Relaxed point defects in NbTaNa2S2Se2 (P-6m2)

Each is one defect in a periodic cell, named by the atoms that it adds and removes. Nearby atoms may have rearranged, and its site needn't be the most stable one. Unless it was free, the lattice is the bulk crystal's, which may come from another functional.

Ta in place of one Na atom (Na17Nb9S18Se18Ta10, charge +2, atomic moments summing to 1.4 μB), relaxed in r2SCAN:
72
Lattice="10.44 0 0 5.22 9.0413 0 0 0 14.4615" pbc="T T T"
Nb 1.747 1.008 0.006
Nb 5.222 1.006 0.014
Nb 8.697 1.012 0.003
Nb 3.481 4.021 0.015
Nb 6.965 4.022 0.016
Nb 5.226 7.028 0.006
Nb 10.445 4.015 0.051
Nb 8.697 7.041 0.052
Nb 12.191 7.04 0.052
S 3.479 2.007 1.547
S 6.958 2.009 1.546
S 5.219 5.021 1.548
S 10.437 1.896 1.611
S 8.689 5.016 1.576
S 12.19 5.017 1.574
S 10.441 8.048 1.572
S 6.87 8.085 1.616
S 14.01 8.091 1.609
Na 5.222 3.014 3.44
Na 3.496 0.005 3.458
Na 6.955 0.007 3.457
Ta 10.445 0.017 3.481
Na 1.75 3.019 3.457
Na 8.693 3.023 3.458
Na 3.486 6.024 3.457
Na 6.963 6.016 3.461
Na 10.444 6.03 3.453
Se 1.67 0.96 5.511
Se 5.227 1.008 5.538
Se 8.786 0.962 5.503
Se 3.488 4.021 5.533
Se 6.962 4.018 5.534
Se 5.228 7.128 5.506
Se 10.446 4.034 5.55
Se 8.716 7.029 5.551
Se 12.18 7.031 5.557
Ta 3.446 1.987 7.179
Ta 6.99 1.984 7.181
Ta 10.431 2.043 7.214
Ta 8.675 5.004 7.203
Ta 12.2 5.006 7.204
Ta 5.214 5.05 7.18
Ta 6.986 8.011 7.215
Ta 13.893 8.019 7.215
Ta 10.437 8.054 7.204
Se 5.228 1.033 8.837
Se 3.51 4.009 8.838
Se 6.942 4.006 8.834
Se 1.74 1.005 8.851
Se 8.711 1.008 8.86
Se 10.447 4.037 8.872
Se 5.228 7.036 8.859
Se 8.721 7.026 8.874
Se 12.176 7.028 8.868
Na 0.005 0.002 11.019
Na 6.955 0.002 11.003
Na 1.746 3.025 11
Na 5.222 3.017 11.003
Na 8.7 3.028 11.003
Na 3.479 6.023 11.003
Na 6.972 6.019 11.002
Na 10.446 6.03 11.017
Na 8.713 9.04 10.999
S 3.479 2.009 12.927
S 6.955 2.012 12.926
S 5.219 5.021 12.929
S 10.44 2.024 12.952
S 8.716 5.034 12.967
S 12.164 5.031 12.965
S 6.971 8.029 12.951
S 10.438 8.018 12.965
S 13.909 8.03 12.951

Ta in place of one Na atom (Na17Nb9S18Se18Ta10, charge +4), loosely relaxed in r2SCAN:
72
Lattice="10.44 0 0 5.22 9.0413 0 0 0 14.4615" pbc="T T T"
Nb 5.223 1.003 0.028
Nb 3.476 4.017 0.035
Nb 6.963 4.019 0.035
Nb 1.736 1.005 0.072
Nb 8.693 1.017 0.053
Nb 10.441 4.013 0.069
Nb 5.224 7.048 0.106
Nb 8.692 7.042 0.08
Nb 12.191 7.044 0.081
S 3.49 2.009 1.564
S 6.945 2.013 1.562
S 5.216 4.995 1.572
S 8.692 5.01 1.582
S 12.182 5.014 1.58
S 10.439 8.046 1.578
S 10.424 1.905 1.676
S 6.913 8.08 1.692
S 13.973 8.113 1.681
Na 1.755 3.029 3.449
Na 5.22 3.004 3.449
Na 10.443 6.019 3.438
Ta 5.226 8.925 3.426
Na 3.539 0.008 3.48
Na 6.905 0.014 3.474
Na 8.68 3.034 3.456
Na 6.988 5.95 3.462
Na 3.458 5.962 3.456
Se 1.65 0.95 5.433
Se 8.798 0.951 5.426
Se 5.23 7.117 5.428
Se 5.227 1.001 5.523
Se 3.485 4 5.519
Se 6.961 3.997 5.514
Se 10.448 4.032 5.529
Se 8.734 7.005 5.532
Se 12.161 7.011 5.539
Ta 3.44 1.964 7.149
Ta 5.213 5.043 7.144
Ta 6.991 1.969 7.152
Ta 10.429 2.03 7.16
Ta 8.667 4.98 7.179
Ta 12.206 4.989 7.183
Ta 6.998 7.988 7.154
Ta 13.889 8.003 7.155
Ta 10.434 8.061 7.185
Se 1.729 0.982 8.8
Se 5.228 1.03 8.817
Se 8.721 0.983 8.81
Se 3.513 3.993 8.809
Se 6.937 3.991 8.806
Se 10.446 4.011 8.842
Se 5.227 7.032 8.803
Se 8.71 7.017 8.839
Se 12.185 7.024 8.832
Na 1.738 3.007 11.005
Na 5.216 3.019 11.027
Na 8.705 3.01 11.008
Na 3.477 6.024 11.009
Na 6.962 6.021 11.01
Na 10.444 6.016 11.009
Na 5.219 9.035 11.02
Na 8.7 9.031 11.01
Na 12.184 9.036 11.012
S 6.96 2.008 12.948
S 3.462 1.998 12.961
S 10.44 2.004 12.994
S 5.215 5.05 12.98
S 8.709 5.035 12.986
S 12.161 5.03 12.986
S 6.946 8.034 13.01
S 10.436 8.012 12.984
S 13.927 8.032 13.008

Ta in place of one Na atom (Na17Nb9S18Se18Ta10, charge -2), loosely relaxed in r2SCAN:
72
Lattice="10.44 0 0 5.22 9.0413 0 0 0 14.4615" pbc="T T T"
Nb 5.216 7.238 0.084
S 3.49 2.014 1.517
S 6.956 2.008 1.53
S 5.223 5.079 1.502
S 10.433 8.023 1.546
S 10.44 2.004 1.552
S 8.699 4.996 1.555
S 12.181 4.993 1.557
S 7.127 8.042 1.597
S 13.731 8.029 1.654
Ta 5.211 8.923 2.472
Na 5.223 3.053 3.415
Na 3.48 0.041 3.533
Na 1.726 2.94 3.492
Na 8.71 2.937 3.5
Na 3.513 6.027 3.509
Na 6.926 6.043 3.499
Na 10.443 6.03 3.457
Na 6.944 0.048 3.551
Se 1.702 0.974 5.588
Se 5.216 1.013 5.594
Se 8.731 0.977 5.596
Se 3.475 4.006 5.579
Se 6.959 4.007 5.586
Se 10.438 4.01 5.591
Se 8.7 7.026 5.599
Se 12.177 7.025 5.598
Se 5.217 7.069 5.591
Ta 3.449 1.986 7.247
Ta 5.205 5.021 7.242
Ta 6.964 1.985 7.252
Ta 10.43 1.989 7.26
Ta 8.69 5.009 7.252
Ta 12.169 5.006 7.251
Ta 6.945 8.024 7.261
Ta 10.428 8.025 7.256
Ta 13.914 8.025 7.262
Se 1.736 0.994 8.931
Se 5.214 1.004 8.908
Se 8.701 0.996 8.929
Se 3.481 4.01 8.901
Se 6.956 4.013 8.902
Se 10.439 4.015 8.918
Se 5.218 7.021 8.923
Se 8.701 7.023 8.921
Se 12.177 7.021 8.919
Na 1.746 2.996 11.015
Na 5.233 3.011 11.005
Na 8.704 2.993 11.012
Na 3.499 6.005 11.026
Na 6.95 6.008 11.021
Na 10.446 6.023 11.022
Na 5.224 9.011 11.028
Na 8.698 9.028 11.025
Na 12.188 9.031 11.016
S 3.512 2.016 12.886
S 6.95 2.007 12.897
S 10.441 1.983 12.901
S 5.235 4.997 12.875
S 8.707 4.989 12.883
S 12.186 4.993 12.892
S 6.974 8.002 12.908
S 10.451 8.035 12.897
S 13.91 8.016 12.908
Nb 1.788 0.992 14.406
Nb 5.231 1.003 14.442
Nb 8.683 0.983 14.424
Nb 3.482 4.028 14.436
Nb 6.992 4.018 14.435
Nb 8.748 6.97 14.422
Nb 12.163 6.987 14.441
Nb 10.442 4.028 14.457

Ta in place of one Na atom (Na17Nb9S18Se18Ta10, charge -4, atomic moments summing to 1.2 μB), loosely relaxed in r2SCAN:
72
Lattice="10.44 0 0 5.22 9.0413 0 0 0 14.4615" pbc="T T T"
Nb 5.221 7.416 0.072
S 5.221 5.142 1.447
S 3.514 2.019 1.532
S 10.442 8.001 1.52
S 6.904 2.019 1.559
S 10.401 2.041 1.594
S 8.702 4.968 1.555
S 12.185 4.976 1.551
S 7.244 8.037 1.593
S 13.639 8.059 1.656
Ta 5.241 8.931 2.349
Na 5.208 3.118 3.379
Na 10.443 6.027 3.413
Na 3.489 0.055 3.515
Na 6.933 0.061 3.549
Na 1.728 2.942 3.47
Na 8.68 2.953 3.499
Na 3.53 6.087 3.459
Na 6.912 6.09 3.451
Se 1.723 0.983 5.611
Se 5.215 1.022 5.605
Se 8.724 0.977 5.608
Se 3.482 4.014 5.593
Se 6.949 4.014 5.597
Se 10.441 4.008 5.596
Se 5.219 7.045 5.616
Se 8.698 7.025 5.598
Se 12.182 7.022 5.6
Ta 3.458 1.996 7.274
Ta 6.968 1.991 7.271
Ta 10.436 1.988 7.269
Ta 5.211 5.022 7.278
Ta 8.693 5.005 7.26
Ta 12.171 5.004 7.265
Ta 6.943 8.024 7.274
Ta 10.431 8.025 7.262
Ta 13.924 8.02 7.276
Se 1.734 0.993 8.948
Se 5.218 0.996 8.924
Se 8.709 0.991 8.942
Se 3.469 4.015 8.932
Se 6.968 4.008 8.925
Se 10.439 4.01 8.93
Se 8.705 7.021 8.928
Se 12.176 7.019 8.93
Se 5.221 7.025 8.952
Na 5.221 3.015 11.008
Na 6.962 5.988 11.039
Na 10.445 6.01 11.046
Na 8.706 9.035 11.046
Na 12.176 9.03 11.029
Na 1.717 2.968 11.06
Na 8.728 2.957 11.056
Na 3.5 6.007 11.068
Na 5.229 8.993 11.082
S 3.513 2.02 12.847
S 6.928 2.01 12.842
S 5.237 4.995 12.842
S 10.447 1.927 12.937
S 8.713 4.952 12.865
S 12.182 4.969 12.874
S 7.021 7.974 12.873
S 10.445 8.016 12.865
S 13.87 8.023 12.887
Nb 1.9 0.932 14.424
Nb 5.225 1.028 14.415
Nb 3.477 4.01 14.413
Nb 6.999 3.986 14.418
Nb 10.446 4.002 14.442
Nb 8.756 6.92 14.395
Nb 12.151 6.951 14.405
Nb 8.55 0.974 14.456

Ta in place of one Na atom (Na17Nb9S18Se18Ta10, charge +1, atomic moments summing to 2.1 μB), loosely relaxed in r2SCAN:
72
Lattice="10.44 0 0 5.22 9.0413 0 0 0 14.4615" pbc="T T T"
Nb 5.222 1.004 0.014
Nb 3.48 4.022 0.014
Nb 6.965 4.021 0.014
Nb 10.444 4.014 0.049
Nb 8.698 7.04 0.048
Nb 12.189 7.038 0.049
S 3.478 2.007 1.548
S 6.961 2.007 1.546
S 5.219 5.022 1.546
S 10.439 1.895 1.604
S 8.69 5.016 1.577
S 12.188 5.016 1.576
S 10.439 8.045 1.575
S 6.866 8.087 1.604
S 14.014 8.089 1.599
Ta 0.021 0.023 3.494
Na 3.484 0.004 3.472
Na 6.97 0.006 3.469
Na 1.746 3.015 3.472
Na 5.224 3.016 3.457
Na 8.701 3.015 3.471
Na 3.491 6.035 3.47
Na 6.96 6.027 3.472
Na 10.443 6.028 3.481
Se 1.679 0.969 5.518
Se 5.227 1.003 5.536
Se 8.774 0.969 5.51
Se 3.482 4.024 5.536
Se 6.971 4.024 5.534
Se 5.225 7.113 5.508
Se 10.446 4.022 5.557
Se 8.706 7.035 5.557
Se 12.187 7.035 5.557
Ta 3.471 2.001 7.186
Ta 6.964 1.997 7.187
Ta 10.431 2.013 7.223
Ta 5.214 5.027 7.187
Ta 8.695 5.017 7.207
Ta 12.179 5.017 7.207
Ta 6.96 8.023 7.221
Ta 10.437 8.035 7.207
Ta 13.914 8.03 7.22
Se 5.227 1.023 8.845
Se 3.5 4.014 8.846
Se 6.951 4.012 8.845
Se 1.751 1.01 8.864
Se 8.7 1.01 8.869
Se 10.447 4.03 8.879
Se 5.225 7.027 8.869
Se 8.713 7.031 8.877
Se 12.182 7.033 8.875
Na 0.005 0.002 10.997
Na 3.494 0 10.983
Na 6.953 0.001 10.986
Na 1.748 3.025 10.984
Na 5.223 3.016 10.976
Na 8.699 3.029 10.987
Na 3.477 6.021 10.986
Na 6.973 6.018 10.985
Na 10.445 6.03 10.996
S 3.484 2.012 12.922
S 6.952 2.012 12.921
S 10.44 2.025 12.942
S 5.219 5.015 12.921
S 6.974 8.028 12.941
S 13.906 8.028 12.941
S 8.717 5.033 12.962
S 12.162 5.031 12.961
S 10.438 8.017 12.96
Nb 1.748 1.009 14.458
Nb 8.699 1.012 14.459
Nb 5.226 7.027 14.459

Ta in place of one Na atom (Na17Nb9S18Se18Ta10, charge -1, atomic moments summing to 0.7 μB), loosely relaxed in r2SCAN:
72
Lattice="10.44 0 0 5.22 9.0413 0 0 0 14.4615" pbc="T T T"
Nb 12.106 6.982 0.048
S 3.527 2.027 1.533
S 7.025 2.017 1.491
S 12.135 4.914 1.508
S 8.708 5.017 1.516
S 5.268 5.054 1.492
S 10.331 8.038 1.512
S 10.555 2.052 1.567
S 7.056 8.108 1.575
Ta 15.127 8.732 1.875
S 13.226 7.616 2.23
Na 5.28 3.037 3.426
Na 10.554 6.082 3.446
Na 8.764 2.972 3.486
Na 6.965 6.091 3.485
Na 3.41 0.036 3.553
Na 1.741 2.917 3.552
Na 6.824 0.227 3.701
Na 3.621 5.774 3.704
Se 1.729 0.989 5.633
Se 5.174 1.025 5.644
Se 8.737 0.994 5.601
Se 3.481 3.954 5.645
Se 6.969 4.016 5.579
Se 10.456 4.022 5.596
Se 8.719 7.031 5.596
Se 12.18 7.024 5.632
Se 5.237 7.057 5.599
Ta 8.7 5.012 7.25
Ta 3.45 1.98 7.307
Ta 6.968 1.996 7.254
Ta 10.434 2 7.268
Ta 5.223 5.021 7.253
Ta 12.174 5.012 7.277
Ta 6.958 8.02 7.268
Ta 10.437 8.021 7.277
Ta 13.922 8.027 7.259
Se 5.247 0.998 8.93
Se 8.703 1 8.922
Se 3.496 4.031 8.929
Se 6.973 4.018 8.9
Se 10.44 4.02 8.924
Se 5.224 7.026 8.922
Se 8.708 7.019 8.924
Se 12.196 7.032 8.932
Se 1.719 0.984 8.952
Na 5.238 3.016 10.946
Na 3.527 0.02 10.966
Na 1.792 3.035 10.963
Na 8.703 3.003 10.986
Na 6.959 6.024 10.987
Na 10.463 6.033 10.99
Na 13.933 6.061 11.038
Na 12.224 9.018 11.037
Na 15.621 9.013 11.023
S 6.923 2.022 12.841
S 10.532 2.035 12.828
S 5.221 4.973 12.843
S 8.718 5.025 12.85
S 7.03 8.09 12.832
S 3.536 2.032 12.891
S 12.194 5.025 12.896
S 10.453 8.036 12.896
S 13.92 8.028 13.029
Nb 1.827 1.048 14.417
Nb 5.249 1.007 14.448
Nb 8.82 1.148 14.368
Nb 3.502 4.03 14.447
Nb 6.995 4.029 14.402
Nb 10.435 4.006 14.394
Nb 8.689 7.022 14.396
Nb 5.405 7.052 14.374

Ta in place of one Na atom (Na17Nb9S18Se18Ta10, charge -3, atomic moments summing to 2 μB), loosely relaxed in r2SCAN:
72
Lattice="10.44 0 0 5.22 9.0413 0 0 0 14.4615" pbc="T T T"
Nb 5.239 7.263 0.126
S 3.523 2.026 1.539
S 10.42 2.025 1.541
S 8.699 4.974 1.544
S 12.182 4.984 1.541
S 5.217 5.083 1.484
S 10.443 8.014 1.521
S 6.904 2.033 1.553
S 7.245 8.044 1.581
S 13.637 8.057 1.632
Ta 5.231 8.903 2.336
Na 5.214 3.091 3.429
Na 10.441 6.031 3.43
Na 3.479 0.057 3.544
Na 1.715 2.937 3.481
Na 8.709 2.941 3.498
Na 3.531 6.089 3.483
Na 6.908 6.092 3.475
Na 6.941 0.062 3.559
Se 1.723 0.986 5.613
Se 5.216 1.019 5.607
Se 8.721 0.98 5.608
Se 3.48 4.013 5.591
Se 6.955 4.013 5.594
Se 10.44 4.011 5.595
Se 5.22 7.045 5.617
Se 8.7 7.025 5.598
Se 12.18 7.024 5.6
Ta 3.458 1.993 7.272
Ta 6.965 1.99 7.269
Ta 10.432 1.988 7.262
Ta 5.211 5.021 7.271
Ta 8.691 5.005 7.257
Ta 12.168 5.005 7.259
Ta 6.943 8.023 7.266
Ta 10.43 8.025 7.261
Ta 13.922 8.019 7.266
Se 1.734 0.992 8.941
Se 5.221 0.993 8.922
Se 8.709 0.989 8.938
Se 3.473 4.016 8.92
Se 6.966 4.01 8.916
Se 10.439 4.01 8.923
Se 5.222 7.025 8.943
Se 8.703 7.02 8.925
Se 12.178 7.02 8.927
Na 1.726 2.979 11.03
Na 5.223 3.006 10.979
Na 8.719 2.969 11.028
Na 3.5 6.01 11.047
Na 6.953 5.997 11.031
Na 10.442 6.009 11.027
Na 8.694 9.023 11.034
Na 12.193 9.024 11.033
Na 5.228 8.999 11.068
S 5.227 4.968 12.831
S 10.445 1.949 12.932
S 3.514 2.023 12.851
S 6.927 2.021 12.854
S 8.698 4.967 12.866
S 12.186 4.977 12.872
S 6.985 7.989 12.921
S 10.445 8.024 12.87
S 13.91 8.016 12.936
Nb 1.887 0.983 14.431
Nb 5.224 1.029 14.421
Nb 3.487 4.013 14.417
Nb 6.972 4.011 14.421
Nb 10.445 4.016 14.431
Nb 8.752 6.945 14.405
Nb 12.153 6.964 14.406
Nb 8.571 1.014 14.457

Ta in place of one Se atom (Na18Nb9S18Se17Ta10, charge -1), loosely relaxed in r2SCAN:
72
Lattice="10.44 0 0 5.22 9.0413 0 0 0 14.4615" pbc="T T T"
S 3.485 1.999 1.51
S 6.976 2.004 1.523
S 10.439 2.016 1.468
S 5.23 5.025 1.522
S 8.712 5.02 1.513
S 12.178 5.008 1.523
S 6.976 8.023 1.471
S 10.434 8.03 1.524
S 13.888 8.011 1.497
Na 15.637 9.02 3.211
Na 1.741 2.908 3.427
Na 3.393 0.035 3.464
Na 6.962 0.01 3.483
Na 5.235 3.01 3.459
Na 8.766 3.01 3.454
Na 3.493 6.008 3.47
Na 10.461 6.024 3.474
Na 6.997 6.065 3.458
Se 5.221 1.002 5.533
Se 8.818 1.022 5.549
Se 3.478 4.003 5.53
Se 5.293 7.112 5.533
Se 6.997 4.034 5.572
Se 10.468 4.013 5.597
Se 8.724 7.036 5.592
Se 12.215 7.043 5.563
Ta 1.342 0.797 5.853
Ta 3.46 1.989 7.206
Ta 6.982 1.989 7.221
Ta 5.216 5.039 7.213
Ta 12.209 5.015 7.231
Ta 10.457 8.049 7.233
Ta 13.96 8.049 7.221
Ta 8.744 5.037 7.268
Ta 10.257 2.163 7.44
Ta 6.999 7.794 7.413
Se 1.714 0.981 8.88
Se 5.227 1.011 8.877
Se 3.498 4.011 8.874
Se 6.958 4.019 8.879
Se 12.222 7.047 8.853
Se 8.629 0.958 8.979
Se 10.501 4.161 9.018
Se 5.156 6.984 8.967
Se 8.847 7.012 9.009
Na 3.463 0.027 10.964
Na 1.762 2.974 10.962
Na 5.24 3.015 10.961
Na 8.712 3.026 10.959
Na 6.984 6.019 10.957
Na 13.897 5.997 11
Na 5.231 9.039 10.974
Na 12.144 9.026 11.007
Na 10.496 6.065 11.082
S 3.497 2.01 12.886
S 6.963 2.013 12.89
S 10.439 2.001 12.861
S 5.228 5.012 12.891
S 8.699 5.014 12.883
S 12.198 4.999 12.892
S 6.963 8.024 12.863
S 13.91 8.023 12.884
S 10.439 8.052 12.896
Nb 1.747 0.998 14.408
Nb 5.23 1.008 14.437
Nb 8.705 1.002 14.417
Nb 3.493 4.012 14.436
Nb 6.971 4.018 14.438
Nb 10.448 4.01 14.414
Nb 5.228 7.029 14.419
Nb 8.706 7.033 14.418
Nb 12.166 7.016 14.423

Ta in place of one S atom (Na18Nb9S17Se18Ta10, charge +1), loosely relaxed in r2SCAN:
72
Lattice="10.44 0 0 5.22 9.0413 0 0 0 14.4615" pbc="T T T"
Ta 10.479 2.008 1.449
S 3.44 2.007 1.531
S 6.987 2.007 1.536
S 5.225 5.03 1.549
S 8.718 4.976 1.523
S 12.156 4.983 1.529
S 10.428 8.026 1.543
S 6.929 8.079 1.525
S 13.933 8.065 1.536
Na 3.469 0.004 3.473
Na 6.96 0.005 3.47
Na 5.221 3.002 3.453
Na 6.978 6.036 3.459
Na 10.439 6.008 3.479
Na 13.905 6.036 3.459
Na 8.558 3.087 3.645
Na 1.898 3.106 3.663
Na 5.209 8.87 3.662
Se 1.731 1.011 5.588
Se 5.222 1.012 5.562
Se 8.712 1.013 5.591
Se 3.517 4.04 5.615
Se 6.933 4.036 5.608
Se 10.441 4.009 5.588
Se 5.222 6.997 5.612
Se 8.7 7.034 5.566
Se 12.184 7.034 5.564
Ta 3.469 1.993 7.234
Ta 6.953 1.993 7.235
Ta 10.434 2.004 7.25
Ta 8.696 5.017 7.236
Ta 12.164 5.018 7.235
Ta 6.955 8.033 7.237
Ta 10.434 8.034 7.219
Ta 13.905 8.035 7.236
Ta 5.217 5.017 7.275
Se 1.747 1.002 8.901
Se 5.222 0.998 8.885
Se 8.696 1.003 8.901
Se 3.469 4.011 8.897
Se 6.979 4.009 8.899
Se 10.441 4.028 8.901
Se 8.713 7.04 8.882
Se 12.173 7.038 8.884
Se 5.222 7.05 8.899
Na 5.225 3.041 10.934
Na 3.502 6.018 10.936
Na 6.945 6.016 10.924
Na 3.486 0.002 10.989
Na 10.44 0.006 10.974
Na 8.709 3.007 10.974
Na 12.173 3.011 10.969
Na 10.442 6.033 10.988
Na 12.17 9.039 10.991
S 6.906 2.049 12.88
S 10.438 2.006 12.865
S 3.537 2.063 12.872
S 5.224 5.029 12.936
S 8.627 5.048 12.871
S 12.25 5.043 12.875
S 6.947 7.961 12.864
S 10.429 8.029 12.931
S 13.924 7.974 12.876
Nb 1.824 0.96 14.33
Nb 10.439 4.102 14.336
Nb 8.637 0.971 14.355
Nb 5.218 1.016 14.456
Nb 3.494 4.028 14.459
Nb 6.955 4.018 14.455
Nb 5.217 7.037 14.454
Nb 8.681 7.023 14.457
Nb 12.19 7.026 14.455

Ta in place of one S atom (Na18Nb9S17Se18Ta10, charge -1, atomic moments summing to 1.3 μB), loosely relaxed in r2SCAN:
72
Lattice="10.44 0 0 5.22 9.0413 0 0 0 14.4615" pbc="T T T"
Nb 5.209 0.995 0.004
Nb 3.438 3.99 0.003
Nb 12.167 7.025 0.004
Nb 8.736 1.026 0.102
Ta 11.105 2.395 1.205
S 8.634 5.057 1.492
S 6.959 7.961 1.493
S 10.383 8 1.533
S 3.322 1.989 1.573
S 6.946 2.016 1.59
S 12.085 4.89 1.567
S 5.157 4.988 1.558
S 13.919 8.02 1.587
Na 10.438 0.074 3.388
Na 5.219 2.985 3.444
Na 8.76 2.976 3.386
Na 6.921 6.004 3.447
Na 10.393 5.998 3.442
Na 13.895 6.041 3.446
Na 8.655 9.015 3.443
Na 12.164 9.03 3.438
Na 1.85 3.079 3.859
Se 1.743 0.978 5.613
Se 5.21 1.005 5.571
Se 8.706 1.01 5.573
Se 6.974 4.02 5.583
Se 10.418 4.034 5.613
Se 3.543 4.056 5.625
Se 5.227 7.046 5.582
Se 8.694 7.029 5.584
Se 12.175 7.024 5.57
Ta 6.952 1.991 7.232
Ta 10.432 8.03 7.235
Ta 13.902 8.036 7.231
Ta 3.476 2.006 7.255
Ta 10.43 2.001 7.251
Ta 5.242 5.035 7.263
Ta 8.69 5.021 7.259
Ta 12.177 5.017 7.255
Ta 6.955 8.026 7.259
Se 1.742 1.012 8.92
Se 5.224 0.998 8.899
Se 8.696 1.002 8.901
Se 3.498 4.029 8.917
Se 6.979 3.986 8.902
Se 10.447 4.017 8.92
Se 8.712 7.039 8.909
Se 12.177 7.038 8.898
Se 5.201 7.066 8.902
Na 6.861 5.97 10.852
Na 1.762 3.026 11.048
Na 5.285 3 10.999
Na 10.4 6.026 11.016
Na 13.943 6.092 10.997
Na 8.68 9.008 11.016
Na 12.172 9.036 11.024
Na 10.418 0.067 11.058
Na 8.745 2.961 11.058
S 8.486 5.042 12.745
S 6.871 7.844 12.745
S 3.572 2.011 12.835
S 12.231 5.098 12.835
S 5.145 4.981 12.922
S 10.45 8.041 12.902
S 6.983 1.98 12.959
S 13.904 8.07 12.957
S 10.503 2.044 13.074
Nb 10.316 4.352 14.249
Nb 1.965 0.732 14.254
Nb 8.645 7 14.373
Nb 6.896 4.013 14.453
Nb 5.183 6.984 14.453

Ta in place of one S atom (Na18Nb9S17Se18Ta10, charge -3), loosely relaxed in r2SCAN:
72
Lattice="10.44 0 0 5.22 9.0413 0 0 0 14.4615" pbc="T T T"
Nb 3.462 3.998 0.012
Nb 8.792 1.054 0.105
Ta 11.226 2.463 1.111
S 8.59 5.088 1.499
S 6.96 7.92 1.492
S 10.379 7.998 1.543
S 3.347 1.985 1.581
S 6.966 2.03 1.571
S 12.1 4.91 1.577
S 5.162 4.992 1.563
S 13.939 8.028 1.571
Na 10.484 0.195 3.243
Na 8.886 2.957 3.242
Na 5.223 2.973 3.404
Na 6.899 6.003 3.446
Na 10.388 5.966 3.4
Na 13.888 6.047 3.411
Na 8.622 9.021 3.4
Na 12.17 9.039 3.385
Na 1.819 3.054 3.844
Se 1.742 0.968 5.635
Se 5.207 1.002 5.577
Se 8.708 1.01 5.572
Se 6.976 4.015 5.589
Se 10.411 4.035 5.634
Se 3.538 4.052 5.626
Se 5.224 7.049 5.59
Se 8.689 7.025 5.597
Se 12.17 7.023 5.578
Ta 6.952 1.986 7.239
Ta 10.426 8.028 7.247
Ta 13.899 8.038 7.24
Ta 3.472 2.002 7.268
Ta 10.43 2.001 7.262
Ta 5.24 5.034 7.271
Ta 8.688 5.017 7.277
Ta 12.172 5.014 7.267
Ta 6.95 8.023 7.279
Se 1.737 1.012 8.942
Se 5.222 0.995 8.911
Se 8.695 1.002 8.915
Se 3.496 4.027 8.927
Se 6.971 3.976 8.912
Se 10.445 4.012 8.942
Se 8.71 7.036 8.929
Se 12.173 7.037 8.91
Se 5.188 7.064 8.916
Na 6.826 5.952 10.863
Na 5.286 2.979 11.044
Na 13.914 6.096 11.046
Na 10.411 0.077 11.113
Na 1.773 3.03 11.101
Na 8.752 2.952 11.112
Na 10.392 6.017 11.068
Na 8.669 8.999 11.065
Na 12.172 9.039 11.057
S 8.468 5.046 12.704
S 6.863 7.828 12.708
S 3.559 1.996 12.835
S 12.206 5.085 12.849
S 5.128 4.971 12.881
S 10.457 8.045 12.893
S 6.994 1.971 12.959
S 13.899 8.08 12.954
S 10.528 2.06 13.099
Nb 1.95 0.669 14.268
Nb 10.236 4.373 14.274
Nb 8.63 6.992 14.35
Nb 6.888 4.051 14.427
Nb 5.202 6.96 14.428
Nb 5.194 1 14.46
Nb 12.163 7.014 14.46

Ta in place of one S atom (Na18Nb9S17Se18Ta10, charge -2, atomic moments summing to 0.5 μB), loosely relaxed in r2SCAN:
72
Lattice="10.44 0 0 5.22 9.0413 0 0 0 14.4615" pbc="T T T"
Nb 5.207 0.989 0
Nb 3.444 4 0.011
Nb 12.163 7.032 0
Nb 8.765 1.046 0.116
Ta 11.203 2.446 1.145
S 8.596 5.082 1.504
S 6.958 7.91 1.51
S 10.382 8.002 1.537
S 3.339 1.989 1.585
S 6.952 2.026 1.58
S 12.097 4.915 1.585
S 5.156 4.986 1.562
S 13.933 8.023 1.576
Na 10.468 0.129 3.284
Na 8.825 2.972 3.28
Na 5.225 2.979 3.424
Na 10.384 5.993 3.413
Na 13.896 6.053 3.424
Na 8.643 9.01 3.413
Na 12.174 9.035 3.4
Na 6.905 5.99 3.452
Na 1.859 3.086 3.842
Se 1.742 0.977 5.61
Se 5.211 1.003 5.571
Se 8.71 1.011 5.564
Se 6.979 4.014 5.582
Se 10.416 4.034 5.611
Se 3.544 4.055 5.625
Se 8.693 7.028 5.587
Se 12.173 7.026 5.571
Se 5.226 7.051 5.582
Ta 6.956 1.987 7.232
Ta 10.431 2.002 7.25
Ta 10.43 8.029 7.238
Ta 13.902 8.04 7.231
Ta 3.475 2.004 7.256
Ta 5.244 5.035 7.262
Ta 8.691 5.02 7.261
Ta 12.176 5.017 7.255
Ta 6.953 8.027 7.261
Se 1.74 1.013 8.923
Se 5.224 0.998 8.902
Se 8.699 1.004 8.905
Se 3.498 4.028 8.916
Se 6.978 3.981 8.903
Se 10.448 4.015 8.924
Se 8.711 7.04 8.913
Se 12.176 7.038 8.9
Se 5.197 7.066 8.904
Na 6.838 5.954 10.862
Na 5.271 2.979 11.033
Na 13.922 6.091 11.029
Na 12.177 9.038 11.049
Na 10.418 0.072 11.1
Na 1.766 3.03 11.088
Na 8.749 2.956 11.099
Na 10.391 6.023 11.05
Na 8.67 9.006 11.054
S 8.479 5.044 12.726
S 6.87 7.829 12.722
S 3.543 1.992 12.857
S 5.127 4.968 12.893
S 12.202 5.093 12.856
S 10.455 8.045 12.894
S 6.987 1.976 12.96
S 13.905 8.079 12.956
S 10.52 2.056 13.114
Nb 1.928 0.664 14.294
Nb 10.253 4.358 14.29
Nb 6.885 4.04 14.439
Nb 5.205 6.959 14.438
Nb 8.638 6.997 14.364
